Relaxed structures: P4/mbm Nb3B2(111) on I41md NbAs(001)

2 cells of Nb3B2(111) on 8 of NbAs(001), with [01-1] along [010]; the film is strained by +1.7% and −2.2% in the plane and +0.4% along its normal. The learned potential PET-MAD placed the film on the substrate, for up to three pairs of terminations. DFT then relaxed up to 6 Å on each side of the interface, with the rest of the substrate held and the rest of the film rigid, and the same atoms of each slab alone.

The interface (32 As, 40 B and 92 Nb atoms), relaxed in r2SCAN+rVV10:
164
Lattice="-6.9071 0 0 -3.4535 -13.8142 0 0 0 38.4" pbc="T T F"
As -8.636 -12.094 7.355
As -5.183 -12.094 7.355
As -8.636 -8.641 7.355
As -5.183 -8.641 7.355
As -5.183 -5.187 7.355
As -1.729 -5.187 7.355
As -5.183 -1.734 7.355
As -1.729 -1.734 7.355
Nb -6.907 -10.367 8.28
Nb -3.453 -10.367 8.28
Nb -6.907 -6.913 8.28
Nb -3.453 -6.913 8.28
Nb -6.907 -3.46 8.28
Nb -3.453 -3.46 8.28
Nb -6.907 -0.006 8.28
Nb -3.453 -0.006 8.28
As -6.906 -12.094 10.279
As -3.453 -12.094 10.279
As -6.906 -8.641 10.279
As -3.453 -8.641 10.279
As -6.906 -5.187 10.279
As -3.453 -5.187 10.279
As -6.906 -1.734 10.279
As -3.453 -1.734 10.279
Nb -8.633 -10.366 11.252
Nb -5.179 -10.366 11.252
Nb -8.633 -6.912 11.252
Nb -5.179 -6.912 11.252
Nb -5.179 -3.459 11.252
Nb -1.725 -3.459 11.252
Nb -5.179 -0.005 11.252
Nb -1.725 -0.005 11.252
As -6.907 -10.364 13.2
As -3.465 -10.376 13.218
As -6.92 -6.92 13.213
As -3.452 -6.915 13.214
As -6.912 -3.47 13.206
As -3.435 -3.47 13.215
As -6.903 0.001 13.21
As -3.452 -0.018 13.2
Nb -5.169 -1.762 14.143
Nb -8.616 -12.075 14.159
Nb -5.207 -12.103 14.188
Nb -8.644 -8.659 14.192
Nb -5.199 -8.648 14.166
Nb -5.189 -5.183 14.164
Nb -1.723 -5.187 14.21
Nb -1.712 -1.733 14.185
As -1.766 -6.985 16.147
As -5.185 -6.872 16.127
As -5.105 -0.011 16.054
As -5.334 -10.42 16.174
As -8.587 -10.316 16.245
As -5.109 -3.479 16.163
As -1.683 -3.389 16.171
As -1.764 -0.042 16.188
Nb -3.435 -12.063 16.848
Nb -3.642 -8.705 16.986
Nb -6.758 -1.715 17.028
Nb -6.894 -5.169 17.07
Nb -3.393 -5.167 17.1
Nb -6.986 -12.183 17.21
Nb -3.451 -1.761 17.212
Nb -6.856 -8.559 17.256
B -9.178 -13.504 18.482
B -1.568 -5.25 18.686
B -7.333 -6.634 18.759
B -3.305 -12.157 18.918
Nb -2.576 -7.264 19.014
Nb -1.156 -0.251 18.962
B -4.654 -8.772 19.113
B -3.028 -1.873 19.351
Nb -2.566 -10.055 19.536
Nb -5.205 -6.453 19.494
Nb -0.947 -3.105 19.529
Nb -7.109 -13.352 19.747
Nb -5.243 -11.133 19.695
Nb -3.472 -4.266 19.79
Nb -5.404 -1.802 19.783
Nb -7.015 -8.686 19.97
B -7.478 -11.028 20.649
B -5.766 -4.105 20.593
Nb -7.689 -5.696 20.828
Nb -9.456 -12.65 20.896
B -3.17 -6.393 21.128
B -0.341 -0.966 21.105
B -4.917 -13.303 21.158
B -2.022 -7.883 21.18
Nb -4.326 -8.523 21.48
Nb -2.623 -1.61 21.554
B -6.297 -10.13 21.709
B -4.621 -3.198 21.671
Nb -4.239 -11.203 22.42
Nb -8.619 -9.986 22.445
Nb -5.033 -5.517 22.427
Nb -2.514 -4.293 22.429
Nb -6.908 -3.071 22.436
Nb -6.763 -12.431 22.471
Nb -6.82 -7.742 22.483
Nb -5.114 -0.859 22.456
B -9.057 -12.284 23.249
B -7.318 -5.368 23.229
Nb -2.39 -6.958 23.392
Nb -0.66 -0.054 23.399
B -3.594 -9.102 23.753
B -4.692 -7.645 23.751
B -1.869 -2.197 23.774
B -2.981 -0.733 23.781
Nb -5.914 -9.778 24.142
Nb -4.187 -2.871 24.142
B -7.889 -11.364 24.324
B -6.162 -4.457 24.324
Nb -8.316 -13.679 25.085
Nb -5.793 -12.448 25.086
Nb -3.268 -11.217 25.087
Nb -8.383 -8.993 25.085
Nb -6.589 -6.772 25.085
Nb -4.066 -5.541 25.086
Nb -1.541 -4.31 25.087
Nb -6.656 -2.086 25.085
B -3.696 -13.534 25.848
B -1.969 -6.627 25.848
Nb -3.947 -8.216 26.021
Nb -2.22 -1.309 26.021
B -5.162 -10.353 26.392
B -6.269 -8.896 26.394
B -3.435 -3.446 26.392
B -4.542 -1.989 26.394
Nb -7.482 -11.034 26.778
Nb -5.755 -4.127 26.778
B -9.454 -12.618 26.959
B -7.727 -5.711 26.959
Nb -7.375 -13.711 27.738
Nb -4.84 -12.485 27.716
Nb -3.05 -10.267 27.734
Nb -8.164 -8.032 27.713
Nb -5.648 -6.804 27.738
Nb -3.113 -5.578 27.716
Nb -1.323 -3.36 27.734
Nb -6.438 -1.125 27.713
B -3.556 -7.901 28.447
B -1.83 -0.994 28.447
Nb -5.521 -9.48 28.598
Nb -3.794 -2.573 28.598
B -7.824 -10.135 29.046
B -6.097 -3.228 29.046
B -6.697 -11.605 29.052
B -4.97 -4.697 29.052
Nb -9.041 -12.279 29.351
Nb -7.314 -5.372 29.351
B -2.423 -7.005 29.566
B -0.696 -0.098 29.566
Nb -6.419 -13.789 30.277
Nb -2.855 -9.265 30.267
Nb -4.692 -6.882 30.277
Nb -1.128 -2.357 30.267
Nb -4.615 -11.531 30.474
Nb -7.223 -8.055 30.468
Nb -2.888 -4.624 30.474
Nb -5.497 -1.148 30.468
B -5.163 -9.201 30.963
B -3.436 -2.294 30.963
Nb -6.985 -10.649 31.137
Nb -5.258 -3.742 31.137

The strained slab of P4/mbm Nb3B2(111) alone (40 B and 60 Nb atoms), relaxed in r2SCAN+rVV10:
100
Lattice="-6.9071 0 0 -3.4535 -13.8142 0 0 0 25.6" pbc="T T F"
B -9.342 -13.616 6.571
B -3.405 -12.264 6.563
B -7.615 -6.709 6.571
B -1.678 -5.356 6.563
Nb -2.857 -7.309 6.872
Nb -1.131 -0.402 6.872
B -4.746 -8.834 7.102
B -3.019 -1.927 7.102
Nb -7.142 -13.368 7.533
Nb -2.716 -10.093 7.528
Nb -5.415 -6.461 7.533
Nb -0.99 -3.186 7.528
Nb -5.198 -11.2 7.688
Nb -7.096 -8.701 7.693
Nb -3.471 -4.293 7.688
Nb -5.369 -1.794 7.693
B -7.5 -11.019 8.453
B -5.773 -4.112 8.453
Nb -9.466 -12.625 8.73
Nb -7.74 -5.718 8.73
B -4.949 -13.334 8.986
B -2.092 -7.901 8.989
B -3.223 -6.426 8.986
B -0.366 -0.994 8.989
Nb -4.398 -8.552 9.412
Nb -2.671 -1.645 9.412
B -6.358 -10.125 9.553
B -4.631 -3.218 9.553
Nb -6.798 -12.441 10.318
Nb -4.271 -11.22 10.306
Nb -8.654 -9.996 10.315
Nb -6.864 -7.764 10.31
Nb -5.071 -5.533 10.318
Nb -2.545 -4.313 10.306
Nb -6.927 -3.089 10.315
Nb -5.137 -0.857 10.31
B -9.082 -12.3 11.109
B -7.356 -5.393 11.109
Nb -2.425 -6.985 11.264
Nb -0.698 -0.078 11.264
B -3.632 -9.12 11.637
B -4.739 -7.659 11.639
B -1.906 -2.213 11.637
B -3.012 -0.752 11.639
Nb -5.953 -9.799 12.015
Nb -4.227 -2.891 12.015
B -7.929 -11.384 12.197
B -6.202 -4.477 12.197
Nb -8.355 -13.699 12.958
Nb -5.832 -12.469 12.959
Nb -3.307 -11.238 12.959
Nb -8.422 -9.013 12.958
Nb -6.629 -6.792 12.958
Nb -4.106 -5.562 12.959
Nb -1.581 -4.331 12.959
Nb -6.695 -2.106 12.958
B -3.736 -13.555 13.721
B -2.009 -6.648 13.721
Nb -3.986 -8.237 13.894
Nb -2.259 -1.33 13.894
B -5.201 -10.374 14.265
B -6.309 -8.917 14.267
B -3.474 -3.467 14.265
B -4.582 -2.01 14.267
Nb -7.522 -11.055 14.651
Nb -5.795 -4.147 14.651
B -9.493 -12.639 14.831
B -7.767 -5.731 14.831
Nb -7.414 -13.731 15.61
Nb -4.88 -12.505 15.589
Nb -3.09 -10.288 15.607
Nb -8.204 -8.052 15.586
Nb -5.688 -6.824 15.61
Nb -3.153 -5.598 15.589
Nb -1.363 -3.381 15.607
Nb -6.477 -1.145 15.586
B -3.596 -7.922 16.32
B -1.869 -1.015 16.32
Nb -5.561 -9.501 16.471
Nb -3.834 -2.594 16.471
B -6.737 -11.625 16.925
B -7.864 -10.156 16.919
B -5.01 -4.718 16.925
B -6.137 -3.249 16.919
Nb -9.081 -12.3 17.224
Nb -7.354 -5.392 17.224
B -2.463 -7.025 17.439
B -0.736 -0.118 17.439
Nb -2.895 -9.285 18.139
Nb -1.168 -2.378 18.139
Nb -6.458 -13.809 18.15
Nb -4.731 -6.902 18.15
Nb -4.655 -11.552 18.346
Nb -7.263 -8.076 18.341
Nb -2.928 -4.644 18.346
Nb -5.536 -1.169 18.341
B -5.202 -9.222 18.836
B -3.475 -2.315 18.836
Nb -7.025 -10.669 19.01
Nb -5.298 -3.762 19.01

The interface (32 As, 40 B and 92 Nb atoms), relaxed in r2SCAN+rVV10:
164
Lattice="-6.9071 0 0 -3.4535 -13.8142 0 0 0 38.4" pbc="T T F"
As -8.636 -12.094 7.333
As -5.183 -12.094 7.333
As -8.636 -8.641 7.333
As -5.183 -8.641 7.333
As -5.183 -5.187 7.333
As -1.729 -5.187 7.333
As -5.183 -1.734 7.333
As -1.729 -1.734 7.333
Nb -6.907 -10.367 8.257
Nb -3.453 -10.367 8.257
Nb -6.907 -6.913 8.257
Nb -3.453 -6.913 8.257
Nb -6.907 -3.46 8.257
Nb -3.453 -3.46 8.257
Nb -6.907 -0.006 8.257
Nb -3.453 -0.006 8.257
As -6.906 -12.094 10.256
As -3.453 -12.094 10.256
As -6.906 -8.641 10.256
As -3.453 -8.641 10.256
As -6.906 -5.187 10.256
As -3.453 -5.187 10.256
As -6.906 -1.734 10.256
As -3.453 -1.734 10.256
Nb -8.633 -10.366 11.229
Nb -5.179 -10.366 11.229
Nb -8.633 -6.912 11.229
Nb -5.179 -6.912 11.229
Nb -5.179 -3.459 11.229
Nb -1.725 -3.459 11.229
Nb -5.179 -0.005 11.229
Nb -1.725 -0.005 11.229
As -6.901 -10.376 13.174
As -3.449 -10.373 13.189
As -6.894 -6.904 13.18
As -3.452 -6.906 13.182
As -6.905 -3.442 13.186
As -3.453 -3.445 13.194
As -6.902 -0.012 13.199
As -3.463 -0.017 13.188
Nb -5.189 -12.099 14.143
Nb -8.609 -8.652 14.138
Nb -5.176 -8.638 14.123
Nb -1.715 -5.178 14.123
Nb -8.626 -12.089 14.164
Nb -5.177 -5.154 14.162
Nb -5.194 -1.751 14.194
Nb -1.735 -1.724 14.169
As -1.737 -6.909 16.05
As -8.515 -13.807 16.133
As -5.195 -10.375 16.105
As -5.127 -6.877 16.124
As -1.67 -3.524 16.112
As -5.245 -13.739 16.158
As -8.585 -10.359 16.155
As -5.201 -3.459 16.239
Nb -3.431 -12.063 16.945
Nb -6.852 -8.601 16.895
Nb -3.475 -8.688 16.998
Nb -3.389 -5.169 17.015
Nb -7.023 -1.682 16.997
Nb -3.34 -1.782 17.104
Nb -6.883 -5.257 17.152
Nb -6.866 -11.987 17.288
Nb -8.432 -7.207 18.729
Nb -5.785 -0.072 18.726
B -1.522 -1.941 18.877
B -3.339 -8.748 19.135
Nb -5.461 -13.441 19.223
Nb -8.2 -10.045 19.266
Nb -6.231 -3.149 19.336
Nb -4 -6.4 19.412
Nb -3.789 -11.126 19.547
Nb -5.693 -8.737 19.529
Nb -2.018 -4.213 19.482
Nb -3.778 -1.845 19.73
B -6.053 -11.015 20.25
B -4.265 -4.112 20.392
Nb -6.301 -5.668 20.538
Nb -7.913 -12.545 20.6
B -3.368 -13.26 20.803
B -7.528 -7.836 20.823
B -1.737 -6.349 20.869
B -5.702 -0.922 20.894
Nb -1.096 -1.574 21.211
Nb -2.897 -8.49 21.306
B -4.9 -10.087 21.396
B -3.084 -3.22 21.467
Nb -5.276 -12.403 22.132
Nb -7.176 -9.95 22.15
Nb -5.397 -7.71 22.145
Nb -7.932 -4.272 22.134
Nb -9.679 -11.177 22.155
Nb -3.58 -5.503 22.189
Nb -5.408 -3.035 22.183
Nb -3.599 -0.806 22.199
B -5.862 -5.355 22.943
B -7.568 -12.248 22.958
Nb -7.823 -6.933 23.119
Nb -6.088 -0.021 23.119
B -9.035 -9.079 23.505
B -3.249 -7.615 23.505
B -7.295 -2.165 23.482
B -1.48 -0.708 23.472
Nb -4.453 -9.752 23.855
Nb -2.703 -2.845 23.876
B -6.403 -11.328 24.026
B -4.685 -4.426 24.048
Nb -6.843 -13.653 24.804
Nb -4.32 -12.423 24.804
Nb -8.702 -11.192 24.805
Nb -6.91 -8.967 24.804
Nb -5.117 -6.746 24.804
Nb -2.594 -5.516 24.804
Nb -6.975 -4.285 24.805
Nb -5.183 -2.06 24.804
B -9.13 -13.509 25.567
B -7.404 -6.602 25.567
Nb -2.473 -8.185 25.748
Nb -0.746 -1.278 25.748
B -3.684 -10.321 26.126
B -4.783 -8.862 26.125
B -1.958 -3.413 26.126
B -3.056 -1.955 26.125
Nb -6.007 -11.004 26.493
Nb -4.28 -4.097 26.493
B -7.981 -12.596 26.65
B -6.254 -5.689 26.65
Nb -3.361 -12.452 27.435
Nb -6.683 -8.002 27.437
Nb -1.634 -5.545 27.435
Nb -4.956 -1.095 27.437
Nb -5.891 -13.685 27.459
Nb -8.484 -10.225 27.454
Nb -4.164 -6.778 27.459
Nb -6.757 -3.318 27.454
B -2.084 -7.874 28.199
B -0.358 -0.967 28.199
Nb -4.046 -9.448 28.343
Nb -2.319 -2.541 28.343
B -5.214 -11.579 28.763
B -6.354 -10.095 28.763
B -3.487 -4.671 28.763
B -4.627 -3.188 28.763
Nb -7.592 -12.269 29.006
Nb -5.865 -5.362 29.006
B -7.857 -6.99 29.291
B -6.131 -0.083 29.291
Nb -4.967 -13.698 30.086
Nb -8.258 -9.289 30.083
Nb -3.241 -6.791 30.086
Nb -6.532 -2.381 30.083
Nb -3.04 -11.53 30.246
Nb -1.314 -4.623 30.246
Nb -5.735 -7.922 30.263
Nb -4.008 -1.015 30.263
B -3.713 -9.167 30.663
B -1.987 -2.26 30.663
Nb -5.594 -10.705 30.885
Nb -3.868 -3.798 30.885
B -6.781 -12.652 31.173
B -7.749 -11.298 31.163
B -5.054 -5.745 31.173
B -6.022 -4.391 31.163

The strained slab of P4/mbm Nb3B2(111) alone (40 B and 60 Nb atoms), relaxed in r2SCAN+rVV10:
100
Lattice="-6.9071 0 0 -3.4535 -13.8142 0 0 0 25.6" pbc="T T F"
Nb -8.371 -7.359 6.587
Nb -6.644 -0.452 6.588
B -3.27 -8.796 6.766
B -1.543 -1.888 6.766
Nb -5.55 -13.346 7.27
Nb -8.098 -9.96 7.277
Nb -3.823 -6.439 7.271
Nb -6.371 -3.053 7.277
Nb -3.73 -11.094 7.447
Nb -2.003 -4.187 7.447
Nb -5.556 -8.711 7.456
Nb -3.829 -1.804 7.456
B -6.005 -10.991 8.147
B -4.279 -4.084 8.147
Nb -7.985 -12.587 8.369
Nb -6.258 -5.68 8.369
B -3.444 -13.281 8.657
B -7.495 -7.85 8.659
B -1.717 -6.374 8.657
B -5.768 -0.943 8.659
Nb -2.89 -8.502 9.122
Nb -1.163 -1.595 9.123
B -4.849 -10.073 9.269
B -3.122 -3.166 9.269
Nb -5.3 -12.39 10.003
Nb -9.671 -11.184 9.991
Nb -7.15 -9.953 10.005
Nb -5.37 -7.711 9.993
Nb -3.573 -5.483 10.003
Nb -7.944 -4.277 9.991
Nb -5.423 -3.045 10.005
Nb -3.643 -0.804 9.993
B -7.577 -12.255 10.776
B -5.851 -5.348 10.776
Nb -7.831 -6.942 10.943
Nb -6.104 -0.035 10.943
B -9.037 -9.077 11.333
B -3.239 -7.614 11.334
B -7.311 -2.17 11.333
B -1.512 -0.707 11.334
Nb -4.449 -9.749 11.708
Nb -2.722 -2.842 11.708
B -6.418 -11.337 11.886
B -4.692 -4.429 11.886
Nb -6.854 -13.658 12.642
Nb -4.331 -12.428 12.642
Nb -8.713 -11.196 12.643
Nb -6.92 -8.972 12.641
Nb -5.127 -6.751 12.642
Nb -2.604 -5.52 12.642
Nb -6.986 -4.289 12.643
Nb -5.194 -2.065 12.641
B -9.141 -13.514 13.404
B -7.414 -6.606 13.404
Nb -2.483 -8.19 13.585
Nb -0.756 -1.282 13.585
B -3.695 -10.325 13.963
B -4.793 -8.866 13.963
B -1.968 -3.418 13.963
B -3.066 -1.959 13.963
Nb -6.017 -11.009 14.331
Nb -4.29 -4.102 14.331
B -7.991 -12.601 14.487
B -6.264 -5.694 14.487
Nb -5.901 -13.69 15.297
Nb -3.371 -12.457 15.272
Nb -8.495 -10.23 15.292
Nb -6.694 -8.006 15.274
Nb -4.174 -6.783 15.297
Nb -1.645 -5.55 15.272
Nb -6.768 -3.323 15.292
Nb -4.967 -1.099 15.274
B -2.095 -7.879 16.036
B -0.368 -0.972 16.036
Nb -4.056 -9.452 16.18
Nb -2.329 -2.545 16.18
B -5.224 -11.583 16.601
B -6.364 -10.1 16.6
B -3.497 -4.676 16.601
B -4.638 -3.193 16.6
Nb -7.603 -12.273 16.844
Nb -5.876 -5.366 16.844
B -7.868 -6.994 17.128
B -6.141 -0.087 17.128
Nb -4.978 -13.703 17.923
Nb -8.269 -9.293 17.921
Nb -3.251 -6.795 17.923
Nb -6.542 -2.386 17.921
Nb -3.051 -11.534 18.083
Nb -5.745 -7.927 18.101
Nb -1.324 -4.627 18.083
Nb -4.019 -1.02 18.101
B -3.724 -9.171 18.5
B -1.997 -2.264 18.5
Nb -5.605 -10.71 18.722
Nb -3.878 -3.802 18.722
B -6.791 -12.656 19.01
B -7.76 -11.303 19
B -5.064 -5.749 19.01
B -6.033 -4.396 19

The interface (32 As, 40 B and 92 Nb atoms), relaxed in r2SCAN+rVV10:
164
Lattice="-6.9071 0 0 -3.4535 -13.8142 0 0 0 38.4" pbc="T T F"
As -8.636 -12.094 7.333
As -5.183 -12.094 7.333
As -8.636 -8.641 7.333
As -5.183 -8.641 7.333
As -5.183 -5.187 7.333
As -1.729 -5.187 7.333
As -5.183 -1.734 7.333
As -1.729 -1.734 7.333
Nb -6.907 -10.367 8.257
Nb -3.453 -10.367 8.257
Nb -6.907 -6.913 8.257
Nb -3.453 -6.913 8.257
Nb -6.907 -3.46 8.257
Nb -3.453 -3.46 8.257
Nb -6.907 -0.006 8.257
Nb -3.453 -0.006 8.257
As -6.906 -12.094 10.257
As -3.453 -12.094 10.257
As -6.906 -8.641 10.257
As -3.453 -8.641 10.257
As -6.906 -5.187 10.257
As -3.453 -5.187 10.257
As -6.906 -1.734 10.257
As -3.453 -1.734 10.257
Nb -8.633 -10.366 11.229
Nb -5.179 -10.366 11.229
Nb -8.633 -6.912 11.229
Nb -5.179 -6.912 11.229
Nb -5.179 -3.459 11.229
Nb -1.725 -3.459 11.229
Nb -5.179 -0.005 11.229
Nb -1.725 -0.005 11.229
As -6.902 -10.358 13.195
As -3.443 -10.376 13.168
As -6.925 -6.905 13.187
As -3.44 -6.894 13.193
As -6.932 -3.458 13.183
As -3.448 -3.439 13.194
As -6.905 0.001 13.186
As -3.432 -0.018 13.183
Nb -5.155 -8.628 14.129
Nb -5.195 -5.204 14.122
Nb -5.2 -1.701 14.101
Nb -8.619 -12.119 14.153
Nb -5.162 -12.096 14.162
Nb -8.65 -8.618 14.154
Nb -1.74 -5.145 14.21
Nb -1.703 -1.728 14.198
As -5.278 -3.472 15.969
As -8.766 -10.356 16.085
As -4.928 -10.403 16.123
As -5.113 -13.754 16.198
As -8.62 -6.895 16.186
As -5.327 -6.899 16.165
As -4.925 -0.09 16.18
As -1.891 -3.365 16.32
Nb -6.869 -8.83 16.773
Nb -6.853 -1.675 16.825
Nb -6.845 -11.943 16.879
Nb -3.606 -5.191 16.853
Nb -3.49 -8.496 17.102
Nb -6.986 -5.024 17.12
Nb -3.234 -12.232 17.234
Nb -3.148 -1.483 18.067
B -5.061 -3.135 18.297
B -6.904 -10.055 18.651
Nb -4.774 -10.77 18.939
Nb -5.567 -0.617 19.005
Nb -7.226 -7.604 19.097
Nb -2.849 -4.152 19.106
Nb -9.059 -9.838 19.183
Nb -7.308 -2.934 19.214
Nb -5.39 -5.401 19.267
Nb -7.278 -12.246 19.354
B -9.639 -12.081 19.797
B -7.7 -5.231 19.815
Nb -4.587 -13.648 20.035
Nb -2.807 -6.783 20.128
B -2.324 -1.999 20.336
B -3.45 -0.587 20.346
B -4.049 -8.886 20.435
B -5.142 -7.498 20.473
Nb -4.652 -2.697 20.78
Nb -6.385 -9.603 20.909
B -8.422 -11.158 21.048
B -6.581 -4.284 21.006
Nb -8.809 -13.495 21.742
Nb -3.759 -11.026 21.744
Nb -7.016 -6.597 21.744
Nb -1.972 -4.138 21.746
Nb -7.112 -1.883 21.727
Nb -6.26 -12.281 21.772
Nb -8.85 -8.798 21.767
Nb -4.483 -5.366 21.765
B -4.169 -13.346 22.486
B -2.402 -6.444 22.514
Nb -4.398 -8.039 22.716
Nb -2.683 -1.137 22.665
B -3.88 -3.254 23.049
B -5.615 -10.161 23.098
B -6.714 -8.701 23.099
B -4.987 -1.799 23.052
Nb -6.194 -3.929 23.446
Nb -7.943 -10.842 23.466
B -9.908 -12.429 23.613
B -8.16 -5.52 23.627
Nb -7.804 -13.514 24.385
Nb -5.279 -12.283 24.386
Nb -3.487 -10.059 24.385
Nb -8.601 -7.838 24.385
Nb -6.078 -6.607 24.385
Nb -3.553 -5.376 24.386
Nb -1.76 -3.152 24.385
Nb -6.874 -0.93 24.385
B -3.981 -7.693 25.148
B -2.254 -0.786 25.148
Nb -5.957 -9.276 25.329
Nb -4.23 -2.369 25.329
B -7.169 -11.412 25.707
B -8.267 -9.953 25.706
B -5.442 -4.505 25.707
B -6.54 -3.046 25.706
Nb -9.495 -12.098 26.07
Nb -7.768 -5.191 26.07
B -4.553 -13.686 26.233
B -2.827 -6.779 26.233
Nb -6.847 -13.541 27.006
Nb -5.061 -11.307 27.04
Nb -3.262 -9.093 27.013
Nb -7.637 -7.872 27.044
Nb -5.12 -6.634 27.006
Nb -3.334 -4.4 27.04
Nb -1.535 -2.186 27.013
Nb -5.911 -0.965 27.044
B -5.548 -8.95 27.81
B -3.821 -2.043 27.81
Nb -7.536 -10.541 27.934
Nb -5.809 -3.634 27.934
B -8.732 -12.681 28.337
B -2.944 -11.211 28.341
B -7.005 -5.774 28.337
B -1.217 -4.304 28.341
Nb -4.171 -13.364 28.604
Nb -2.445 -6.457 28.604
B -4.381 -8.034 28.92
B -2.654 -1.127 28.92
Nb -6.608 -12.528 29.728
Nb -4.808 -10.348 29.696
Nb -6.674 -7.869 29.688
Nb -4.881 -5.621 29.728
Nb -3.081 -3.441 29.696
Nb -4.947 -0.962 29.688
Nb -9.169 -9.112 29.754
Nb -7.442 -2.205 29.754
B -7.151 -10.232 30.258
B -5.424 -3.325 30.258
Nb -9.176 -11.87 30.491
Nb -7.449 -4.963 30.491
B -4.477 -12.539 30.8
B -8.64 -6.98 30.801
B -2.75 -5.632 30.8
B -6.913 -0.073 30.801
Nb -3.916 -7.613 31.181
Nb -2.19 -0.706 31.181

The strained slab of P4/mbm Nb3B2(111) alone (40 B and 60 Nb atoms), relaxed in r2SCAN+rVV10:
100
Lattice="-6.9071 0 0 -3.4535 -13.8142 0 0 0 25.92" pbc="T T F"
B -6.897 -9.974 6.667
B -5.17 -3.067 6.667
Nb -4.763 -11.01 7.11
Nb -7.291 -7.624 7.119
Nb -3.036 -4.103 7.11
Nb -5.564 -0.717 7.119
Nb -7.242 -12.169 7.321
Nb -9.071 -9.813 7.312
Nb -5.515 -5.261 7.321
Nb -7.344 -2.906 7.312
B -9.543 -12.093 7.937
B -7.816 -5.185 7.937
Nb -4.577 -13.663 8.251
Nb -2.85 -6.756 8.251
B -4.095 -8.897 8.508
B -5.183 -7.466 8.493
B -2.369 -1.99 8.508
B -3.456 -0.559 8.493
Nb -6.393 -9.58 8.941
Nb -4.666 -2.673 8.941
B -8.37 -11.168 9.11
B -6.643 -4.261 9.11
Nb -8.8 -13.481 9.834
Nb -6.262 -12.261 9.839
Nb -3.751 -11.027 9.836
Nb -8.866 -8.79 9.836
Nb -7.074 -6.574 9.834
Nb -4.535 -5.354 9.839
Nb -2.024 -4.12 9.836
Nb -7.139 -1.883 9.836
B -4.172 -13.337 10.619
B -2.445 -6.429 10.619
Nb -4.431 -8.028 10.8
Nb -2.704 -1.121 10.8
B -5.63 -10.151 11.178
B -6.734 -8.691 11.175
B -3.904 -3.244 11.178
B -5.008 -1.784 11.175
Nb -7.951 -10.829 11.55
Nb -6.224 -3.922 11.55
B -9.918 -12.415 11.72
B -8.191 -5.508 11.72
Nb -7.831 -13.506 12.485
Nb -5.306 -12.275 12.486
Nb -3.514 -10.051 12.484
Nb -8.628 -7.83 12.485
Nb -6.105 -6.599 12.485
Nb -3.579 -5.368 12.486
Nb -1.787 -3.144 12.484
Nb -6.901 -0.923 12.485
B -4.008 -7.685 13.248
B -2.281 -0.778 13.248
Nb -5.984 -9.268 13.429
Nb -4.257 -2.361 13.429
B -7.196 -11.404 13.807
B -8.294 -9.945 13.806
B -5.469 -4.497 13.807
B -6.567 -3.038 13.806
Nb -9.521 -12.091 14.17
Nb -7.795 -5.183 14.17
B -4.58 -13.678 14.333
B -2.853 -6.771 14.333
Nb -6.874 -13.534 15.106
Nb -5.088 -11.299 15.139
Nb -3.289 -9.085 15.113
Nb -7.664 -7.864 15.143
Nb -5.147 -6.627 15.106
Nb -3.361 -4.392 15.139
Nb -1.562 -2.178 15.113
Nb -5.937 -0.957 15.143
B -5.575 -8.943 15.91
B -3.848 -2.036 15.91
Nb -7.563 -10.534 16.034
Nb -5.836 -3.627 16.034
B -8.758 -12.673 16.437
B -2.971 -11.203 16.441
B -7.032 -5.766 16.437
B -1.244 -4.296 16.441
Nb -4.198 -13.356 16.703
Nb -2.472 -6.449 16.703
B -4.408 -8.026 17.02
B -2.681 -1.119 17.02
Nb -6.635 -12.521 17.828
Nb -4.835 -10.341 17.796
Nb -6.701 -7.862 17.788
Nb -4.908 -5.614 17.828
Nb -3.108 -3.433 17.796
Nb -4.974 -0.955 17.788
Nb -2.288 -9.104 17.853
Nb -0.562 -2.197 17.853
B -7.178 -10.225 18.358
B -5.451 -3.318 18.358
Nb -9.203 -11.862 18.59
Nb -7.476 -4.955 18.59
B -4.504 -12.531 18.9
B -1.76 -6.972 18.901
B -2.777 -5.624 18.9
B -0.033 -0.065 18.901
Nb -3.943 -7.605 19.281
Nb -2.217 -0.698 19.281
